Relaxed structures: amorphous Sb15Te55S30

A learned potential made each cell by melting and quenching, and DFT then relaxed it at 0 K.

A cell of the glass, with its volume free (S29Sb14Te53), relaxed in r2SCAN+rVV10:
96
Lattice="14.596 0 0 0 14.596 0 0 0 14.596" pbc="T T T"
S 8.46 8.206 0.14
Sb 5.173 13.448 0.452
S 2.723 5.007 0.567
Sb 2.235 8.48 0.609
Te 9.071 3.828 0.654
Te 12.288 4.353 0.876
S 0.769 10.407 1.028
Te 6.392 2.818 1.201
Sb 6.14 8.371 1.157
S 11.905 8.638 1.238
Te 10.671 12.056 1.34
Te 7.247 0.307 1.827
Te 10.459 1.852 1.963
Te 6.928 11.093 1.995
S 12.989 12.249 2.025
Sb 1.418 14.573 2.013
S 3.874 13.447 2.545
S 13.817 1.193 2.714
S 3.582 8.739 2.698
Sb 13.683 9.529 2.747
Te 1.915 4.307 2.751
S 0.276 7.212 2.916
Te 3.245 1.873 2.997
Sb 7.857 5.63 3.386
S 6.651 7.732 3.505
Te 2.331 10.752 3.531
S 0.917 13.191 4.042
Sb 13.112 13.861 4
S 10.113 6.228 4.066
Te 9.042 9.991 4.246
S 6.62 10.875 4.354
Te 9.815 12.774 4.367
Te 8.269 2.505 4.738
S 11.561 9.322 4.737
Te 12.928 4.6 4.963
Te 1.044 7.738 5.162
Te 5.289 0.688 5.552
Te 0.849 5.062 6.041
Te 3.85 11.148 6.001
Te 6.932 4.794 6.079
Sb 10.611 7.34 6.254
Te 13.136 10.938 6.251
S 8.629 8.849 6.398
Te 4.987 7.438 6.614
Te 7.255 13.738 6.746
Te 3.093 14.06 6.726
Te 9.378 1.159 6.794
Te 13.661 0.855 6.968
Te 12.06 3.161 7.169
Te 10.846 12.097 7.245
Te 1.573 1.88 7.556
S 0.319 12.397 7.631
Te 8.995 5.271 7.903
Te 1.934 10.677 8.017
Te 3.859 5.367 8.145
Te 13.761 8.01 8.651
Te 5.345 9.265 8.674
Sb 5.851 13.321 9.5
Te 9.624 8.833 9.722
Te 2.317 7.02 9.814
S 8.297 13.391 9.786
S 5.375 1.074 9.94
Te 13.998 5.637 10.038
Te 11.176 11.205 9.987
Te 13.266 13.935 10.146
Sb 7.618 1.971 10.316
Te 11.211 5.193 10.333
Te 11.293 1.286 10.364
S 2.923 3.38 10.402
S 2.328 14.171 10.702
Sb 1.054 1.675 10.804
Te 6.445 7.746 10.766
Te 13.787 9.989 10.811
S 6.615 4.153 10.932
Te 10.774 7.492 11.86
Te 2.947 10.424 11.873
S 5.357 12.318 11.881
S 1.178 8.746 12.042
Te 4.047 6.698 12.052
Sb 9.512 13.98 12.099
Sb 4.546 3.755 12.226
Te 7.172 10.875 12.446
S 7.97 1.184 12.625
Te 13.436 12.666 12.627
Te 11.958 2.798 12.893
Sb 2.182 13.921 13.167
S 0.848 1.373 13.288
Te 1.104 4.899 13.325
Te 7.977 6.29 13.3
S 8.402 12.392 13.817
S 4.092 0.75 13.916
Te 11.971 10.293 13.989
S 3.829 10.159 14.115
Te 11.59 0.362 14.306
Te 13.687 6.529 14.253
S 5.946 5.706 14.457

A cell of the glass, with its volume free (S31Sb16Te57), relaxed in r2SCAN+rVV10:
104
Lattice="15.0177 0 0 0 15.0177 0 0 0 15.0177" pbc="T T T"
Te 0.402 7.283 0.443
Te 6.896 13.718 0.513
S 12.431 9.502 0.596
Te 14.615 14.683 0.944
Te 9.355 0.117 0.972
S 6.903 7.697 1.223
S 9.414 4.561 1.447
Te 0.644 2.06 1.65
Te 3.356 1.381 1.727
Te 11.947 1.858 1.929
Sb 6.987 4.573 1.95
Te 4.462 7.446 1.885
Te 7.627 11.468 1.971
S 12.073 12.799 2.164
S 12.46 5.898 2.478
S 1.976 11.51 2.609
Te 6.546 1.881 2.895
Te 1.595 7.636 2.938
Te 12.989 8.13 3.142
Sb 4.323 10.883 3.122
Te 9.935 9.107 3.235
Sb 10.044 5.734 3.495
Te 4.208 3.388 3.566
Te 13.631 11.548 3.566
Te 9.381 12.85 3.716
Sb 2.197 13.564 3.938
Te 1.238 5.073 4.036
S 4.627 13.153 4.081
S 7.468 5.35 4.245
Te 7.462 8.864 4.399
Sb 12.959 3.454 4.744
S 12.909 0.941 4.875
Sb 8.979 0.982 5.023
S 10.577 3.928 5.153
S 1.346 2.003 5.323
S 7.785 13.858 5.276
S 4.035 9.78 5.351
Te 4.95 6.083 5.475
Te 13.71 7.714 5.882
Te 11.813 11.874 5.9
Te 0.364 10.204 5.998
S 4.288 0.408 6.345
S 1.751 12.57 6.279
Te 2.194 6.077 6.445
Te 10.906 8.742 6.37
Te 11.34 0.181 6.689
S 7.683 2.085 6.767
Te 8.315 10.128 6.768
Sb 3.207 2.548 6.892
Sb 4.048 11.727 6.869
S 13.643 3.773 7.133
Sb 14.769 1.601 7.202
S 13.698 11.275 7.345
Te 5.666 4.574 7.77
Sb 6.232 0.38 7.898
S 9.482 13.941 8.491
Te 9.821 3.169 8.724
S 3.155 10.207 8.656
Te 10.541 11.726 8.707
S 1.641 2.167 8.79
Te 8.058 5.639 8.759
Te 6.448 8.351 9.085
Te 11.491 8.581 9.168
S 5.311 2.035 9.431
Te 14.192 7.803 9.496
Te 3.393 13.793 9.638
Te 2.578 6.912 9.745
Te 6.708 11.905 9.775
Te 0.616 14.242 9.812
Te 0.058 11.543 10.062
Te 11.518 4.584 10.451
S 12.608 14.372 10.566
Sb 10.163 14.988 10.715
Sb 3.843 11.142 10.854
Te 13.644 2.976 10.979
Te 2.683 4.37 10.956
Te 8.222 9.398 11.015
Te 4.727 7.834 11.284
Te 6.997 3.872 11.418
S 9.466 7.061 11.363
Sb 12.163 12.049 11.484
Te 6.857 13.917 11.7
Sb 4.361 0.401 11.828
S 1.426 10.969 11.921
S 9.849 13.005 12.081
Te 14.333 8.495 12.158
S 10.582 9.928 12.827
Te 12.75 1.286 13.02
S 1.601 1.727 12.995
Te 8.588 5.566 13.038
S 12.892 6.788 13.102
Te 3.729 5.07 13.399
Te 1.137 14.522 13.369
S 3.44 13.753 13.601
Te 9.047 1.628 13.692
Te 6.365 2.571 13.849
S 13.141 12.551 13.773
Te 7.13 8.256 13.881
Sb 11.014 7.999 14.196
Te 5.641 10.711 14.419
Te 1.32 4.798 14.756
Te 12.785 3.368 14.878
Te 3.407 9.144 14.881
Sb 11.245 11.652 15.016

A cell of the glass, with its volume free (S29Sb14Te53), relaxed in r2SCAN+rVV10:
96
Lattice="14.5297 0 0 0 14.5297 0 0 0 14.5297" pbc="T T T"
Te 6.294 10.871 0.038
Te 2.458 8.096 0.268
Te 13.078 7.74 0.387
Te 4.363 2.276 0.47
Te 8.188 8.157 0.475
Te 8.069 3.699 0.738
S 3.705 13.359 1.22
Te 11.276 6.119 1.728
S 2.584 11.734 1.72
Sb 13.982 12.947 1.672
Te 4.257 9.709 1.858
Te 7.727 13.967 1.914
Te 0.621 1.513 2.024
S 5.327 7.205 1.952
Te 13.49 3.972 2.188
Te 10.005 2.858 2.533
S 13.026 10.724 2.537
S 11.977 14.068 2.613
Sb 10.796 11.759 2.764
Te 4.483 2.991 3.204
Te 2.673 5.881 3.313
Te 1.492 8.428 3.431
S 10.046 9.035 3.615
Te 7.142 10.955 3.737
S 7.308 5.154 3.792
Te 8.19 1.278 3.949
Sb 6.77 7.589 3.899
Te 0.3 4.916 4.431
Sb 12.063 7.788 4.393
Te 3.547 0.677 4.451
Te 14.004 0.659 4.813
Te 12.102 2.706 4.995
S 5.701 12.463 4.968
Te 0.464 11.645 5.15
S 10.677 12.243 5.165
Sb 4.019 10.752 5.477
S 10.746 6.022 5.559
S 5.064 7.38 5.7
Sb 9.67 10.113 5.856
Te 7.459 4.354 6.035
S 5.142 3.647 6.206
S 2.476 12.551 6.2
Te 1.627 1.79 6.284
Te 1.16 8.734 6.301
Te 10.53 1.016 6.553
S 11.94 9.185 6.558
Sb 5.912 1.218 6.798
Te 6.903 7.409 7.274
Te 1.52 6.163 7.519
S 6.691 9.95 7.639
Sb 11.551 6.488 7.85
Te 13.56 11.639 7.797
S 7.512 13.557 7.827
S 4.714 10.31 7.865
Te 14.013 3.23 8.173
S 4.24 0.385 8.419
S 7.124 2.581 8.561
S 10.592 4.281 8.556
Te 12.391 1.07 8.677
Te 0.71 13.768 8.709
S 9.571 7.687 8.829
Te 10.07 11.979 8.9
Te 3.876 6.349 9.076
Sb 8.584 0.835 9.512
Sb 5.691 13.158 9.452
Te 2.767 3.717 9.943
Sb 8.857 4.997 10.13
Te 8.066 10.748 10.48
Te 12.217 11.364 10.55
Te 2.125 12.274 10.518
Te 13.12 8.527 10.552
Te 0.638 1.617 10.795
Te 2.333 8.386 10.809
Te 14.338 5.854 10.987
S 4.395 9.577 11.068
Sb 10.356 8.21 11.203
S 6.929 14.505 11.154
Te 4.934 2.764 11.343
S 5.955 6.302 11.267
S 9.053 2.827 11.454
S 11.096 0.046 11.675
Sb 11.566 2.451 11.664
S 10.247 5.902 11.998
Te 1.896 14.343 12.539
Te 6.066 8.459 12.643
Te 8.903 11.879 12.88
Te 5.142 4.835 13.147
Te 1.154 9.801 13.121
Te 4.585 12.94 13.52
Te 14.521 5.656 13.727
S 13.118 12.997 13.911
S 12.006 2.272 14.105
Te 1.696 2.516 14.103
Te 7.696 1.228 14.192
Te 10.298 9.744 14.165
Sb 11.128 14.469 14.196

A cell of the glass, with its volume free (S31Sb16Te57), relaxed in r2SCAN+rVV10:
104
Lattice="14.9308 0 0 0 14.9308 0 0 0 14.9308" pbc="T T T"
S 6.596 4.997 0.333
S 2.098 9.311 0.374
Sb 4.225 5.653 0.553
Te 11.084 6.428 0.692
Sb 13.24 11.813 0.652
Te 13.152 4.358 0.937
Te 9.64 14.537 0.949
S 0.68 6.1 0.991
Te 5.322 13.736 1.159
Te 3.619 1.112 1.362
S 4.971 7.854 1.417
S 13.326 14.45 1.64
Te 11.509 2.17 1.651
Te 7.47 1.124 1.792
Sb 7.218 6.996 1.817
Sb 0.227 8.471 1.811
Sb 2.065 11.995 1.787
Te 8.689 12.054 1.945
Te 9.139 3.536 2.136
Te 0.433 2.625 2.168
Te 10.746 9.921 2.447
S 14.797 11.191 2.671
S 3.692 4.652 2.755
Te 12.3 7.635 3.243
S 1.79 14.132 3.217
Sb 1.452 5.533 3.304
S 1.714 8.05 3.742
S 6.825 5.534 3.779
Te 3.695 10.815 3.848
Te 5.19 13.169 3.871
Sb 14.339 14.184 3.859
Te 6.801 9.371 4.112
S 14.498 1.764 4.258
Te 11.002 0.381 4.619
S 8.87 14.209 4.686
Te 11.623 11.514 4.811
Te 9.313 4.444 4.914
S 8.868 8.589 5.214
Te 5.355 7.146 5.34
Te 13.131 9.231 5.506
Te 13.596 5.096 5.986
Te 6.835 2.905 6.065
Te 2.44 1.772 6.215
Te 3.303 4.936 6.242
Te 11.12 2.604 6.252
Te 8.801 12.362 6.286
Te 1.897 13.888 6.409
S 14.776 7.107 6.673
S 4.022 8.763 7.006
S 12.627 12.605 7.033
Te 5.731 10.398 7.292
Te 7.911 8.037 7.426
Te 0.855 10.417 7.519
Te 6.663 13.866 7.458
Te 4.802 1.693 7.698
Te 10.103 6.032 7.718
Te 8.333 1.204 7.783
Te 14.612 3.556 8.072
S 9.315 9.918 8.218
Sb 13.043 10.616 8.347
Te 2.769 5.373 8.908
Te 12.499 0.942 9.146
Te 14.73 7.415 9.232
Te 1.97 14.192 9.199
Te 5.38 4.48 9.379
Te 9.086 4.22 9.501
Te 10.594 13.881 9.46
S 5.957 10.542 9.71
Te 13.165 5.225 9.792
Te 2.105 11.367 9.821
S 7.559 7.565 10.328
Sb 5.238 13.07 10.302
S 11.131 8.478 10.371
S 0.57 2.321 10.671
Te 3.872 8.42 10.699
Sb 8.866 9.566 10.679
Sb 14.552 0.007 10.921
Te 13.824 11.619 11.02
S 5.236 0.751 11.125
S 7.476 13.122 11.314
S 8.815 1.748 11.488
Te 8.665 5.634 12.028
Te 5.74 4.615 12.08
Te 10.499 14.137 12.228
Te 2.54 6.562 12.284
Te 11.424 7.093 12.301
S 0.291 7.442 12.279
Sb 3.132 2.146 12.462
Sb 7.071 0.251 12.622
Te 11.492 11.579 12.578
Sb 14.293 3.294 12.725
Te 3.795 12.181 12.755
S 2.138 14.847 12.761
Te 4.972 9.684 12.945
Te 9.729 3.151 13.242
Sb 0.729 9.791 13.246
S 13.462 1.049 13.414
S 1.406 3.29 14.06
Te 9.531 8.723 14.132
S 0.176 12.639 14.174
S 4.67 2.267 14.465
S 13.56 9.434 14.485
Te 7.662 10.928 14.541
Sb 0.474 0.2 14.826

A cell of the glass, with its volume free (S29Sb14Te53), relaxed in r2SCAN+rVV10:
96
Lattice="14.6131 0 0 0 14.6131 0 0 0 14.6131" pbc="T T T"
S 13.89 6.623 0.029
S 0.89 11.509 0.047
Te 0.698 3.069 0.374
S 7.1 4.083 0.621
Te 10.049 7.481 0.557
S 6.653 0.381 1.131
Te 6.158 10.051 1.072
Te 10.87 4.826 1.23
S 2.181 8.678 1.51
Sb 6.469 6.311 1.575
Te 9.658 12.24 1.687
Te 11.58 1.554 2.032
S 12.992 9.653 1.997
Sb 2.534 11.175 1.999
Sb 13.435 12.098 2.062
Te 14.302 1.122 2.223
Te 5.07 1.877 2.163
Te 13.091 5.591 2.699
Te 2.865 5.12 2.783
Te 2.999 0.124 2.886
Te 10.167 8.308 3.184
S 5.156 5.237 3.457
Te 1.718 7.491 3.624
S 0.759 11.747 3.582
Te 7.822 10.543 3.671
Te 8.382 0.313 3.867
S 12.026 12.445 4.129
Te 5.762 12.573 4.304
Te 8.218 6.674 4.351
Te 5.965 8.496 4.48
Te 7.935 2.92 4.789
Te 3.721 10.744 4.846
Te 11.544 4.674 4.876
Sb 13.697 14.101 5.194
Te 0.901 3.175 5.319
S 11.611 0.839 5.669
Te 3.45 14.492 5.681
Sb 3.891 2.725 5.754
Te 9.382 13.955 6.256
S 6.494 2.466 6.574
Te 1.348 5.71 6.724
S 3.894 5.802 6.675
Te 12.845 8.54 6.714
S 9.677 9.964 6.763
S 0.261 1.577 6.95
Te 11.957 11.475 6.96
Te 6.979 12.314 6.988
Te 12.874 5.615 7.095
Te 0.963 8.895 7.138
S 14.161 12.777 7.178
Sb 12.245 2.176 7.706
S 9.732 3.187 7.868
Te 4.516 9.465 7.905
S 3.484 2.618 8.149
Te 7.657 7.029 8.37
Te 5.418 13.936 8.467
Sb 4.748 4.696 8.72
Te 8.159 1.682 8.762
Sb 9.866 8.88 8.922
Te 3.229 11.573 9.128
S 11.971 0.278 9.214
S 11.851 11.296 9.409
Te 0.745 10.178 9.635
Sb 9.616 12.416 9.573
Te 1.095 14.487 9.79
Te 5.645 7.914 9.99
S 8.459 10.365 10.326
S 12.382 3.631 10.366
S 7.049 2.721 10.576
Te 1.114 4.106 10.618
S 3.254 5.243 10.639
Te 14.274 6.628 10.645
Sb 10.893 1.682 11.049
Sb 9.004 5.1 10.977
Te 2.926 1.538 11.13
S 9.585 13.51 11.718
S 10.721 6.803 11.784
Te 0.979 12.677 11.876
Te 1.585 8.094 12.007
Te 6.694 13.236 12.223
S 7.313 6.311 12.304
Sb 12.103 4.899 12.519
Te 12.394 9.895 12.473
Te 12.859 12.561 12.562
S 12.504 1.202 12.859
S 9.875 3.708 12.902
Sb 5.761 4.628 13.179
Te 4.718 9.979 13.175
Te 6.905 1.13 13.391
Te 4.225 12.668 13.421
Te 2.798 1.628 13.903
Te 1.567 6.097 14.129
Te 8.298 11.109 14.228
Te 10.949 0.087 14.419
S 4.626 6.439 14.375
Sb 14.316 9.241 14.58

A cell of the glass, with its volume free (S31Sb16Te57), relaxed in r2SCAN+rVV10:
104
Lattice="14.9412 0 0 0 14.9412 0 0 0 14.9412" pbc="T T T"
Sb 14.312 8.806 0.052
Te 11.788 1.055 0.2
Te 9.845 12.587 0.418
Te 5.91 4.397 0.489
S 8.112 8.049 0.458
S 11.924 9.346 0.538
S 13.618 5.724 0.669
S 5.926 0.374 1.118
Sb 1.22 0.75 1.72
Te 3.39 12.911 1.669
Sb 8.526 5.996 1.829
Te 4.53 2.183 2.185
Te 8.565 0.562 2.258
Te 5.085 8.774 2.25
Sb 12.045 4.801 2.382
Sb 0.361 6.183 2.524
S 14.802 8.615 2.477
S 9.923 11.256 2.493
S 14.667 13.879 2.489
Sb 0.927 11.676 2.554
Te 11.447 0.001 2.848
S 14.651 2.453 2.823
S 10.627 6.766 2.892
Te 4.551 5.483 3.043
Te 12.246 10.88 3.069
Te 6.637 11.135 3.147
S 3.15 9.403 3.429
S 2.964 0.495 3.477
Te 8.547 3.133 3.816
S 13.605 5.55 4.189
Te 6.648 7.153 4.207
Te 7.459 13.998 4.412
Te 12.969 1.71 4.463
Te 8.608 9.531 4.875
S 12.232 12.504 4.955
Sb 2.507 3.171 5.144
Sb 4.486 11.476 5.111
Te 2.6 6.955 5.184
S 1.11 11.825 5.215
S 8.441 4.92 5.72
Sb 1.034 14.448 5.691
Te 11.083 8.845 6.024
S 4.684 2.435 6.052
Te 8.137 1.396 6.212
Te 10.708 5.462 6.243
S 5.055 9.311 6.189
Te 0.413 8.575 6.3
S 6.272 12.538 6.535
Sb 13.846 11.648 6.581
S 2.065 5.095 6.668
Te 10.679 0.827 6.868
S 1.287 1.941 6.922
S 3.115 13.897 6.906
S 14.262 13.913 7.441
Te 5.849 5.134 7.724
Te 13.933 6.741 7.725
Sb 6.719 10.242 7.763
Sb 3.628 1.131 7.935
Te 2.889 9.961 8.245
Te 6.419 14.779 8.519
Te 10.583 9.023 8.701
Te 7.089 7.366 8.81
Te 10.639 5.794 8.904
Te 9.279 12.891 8.902
Te 13.356 1.868 9.195
Te 11.755 11.63 9.157
Te 3.637 4.991 9.457
S 4.894 10.73 9.458
Te 8.229 3.827 9.734
Te 1.008 11.312 9.887
Te 1.391 14.786 10.168
Te 0.239 6.94 10.268
Te 6.615 1.705 10.635
Te 9.89 0.283 10.84
Sb 4.731 7.835 10.819
Te 8.087 11.103 10.763
Te 12.587 14.648 10.76
Te 12.723 3.959 11.005
Te 1.234 2.395 11.339
Te 3.781 14.031 11.392
S 4.87 5.432 11.51
Te 13.266 8.447 11.582
Te 10.192 3.067 11.796
S 9.593 7.37 11.794
Te 2.645 11.557 12.133
Te 6.987 13.103 12.431
S 6.324 8.779 12.525
Te 2.239 8.128 12.639
S 12.474 11.998 12.689
Te 11.597 6.591 12.92
Te 3.227 2.301 13.319
Sb 7.629 6.819 13.3
Sb 10.779 10.49 13.585
S 0.181 14.295 13.638
Te 14.164 1.608 13.673
S 6.216 0.882 14.131
Te 8.077 2.875 14.458
Te 1.56 4.172 14.531
Te 2.962 6.595 14.809
S 0.23 11.173 14.799
Sb 13.373 12.986 14.832
S 9.739 4.849 14.906
Te 4.091 10.832 14.897
Te 6.823 11.855 14.885
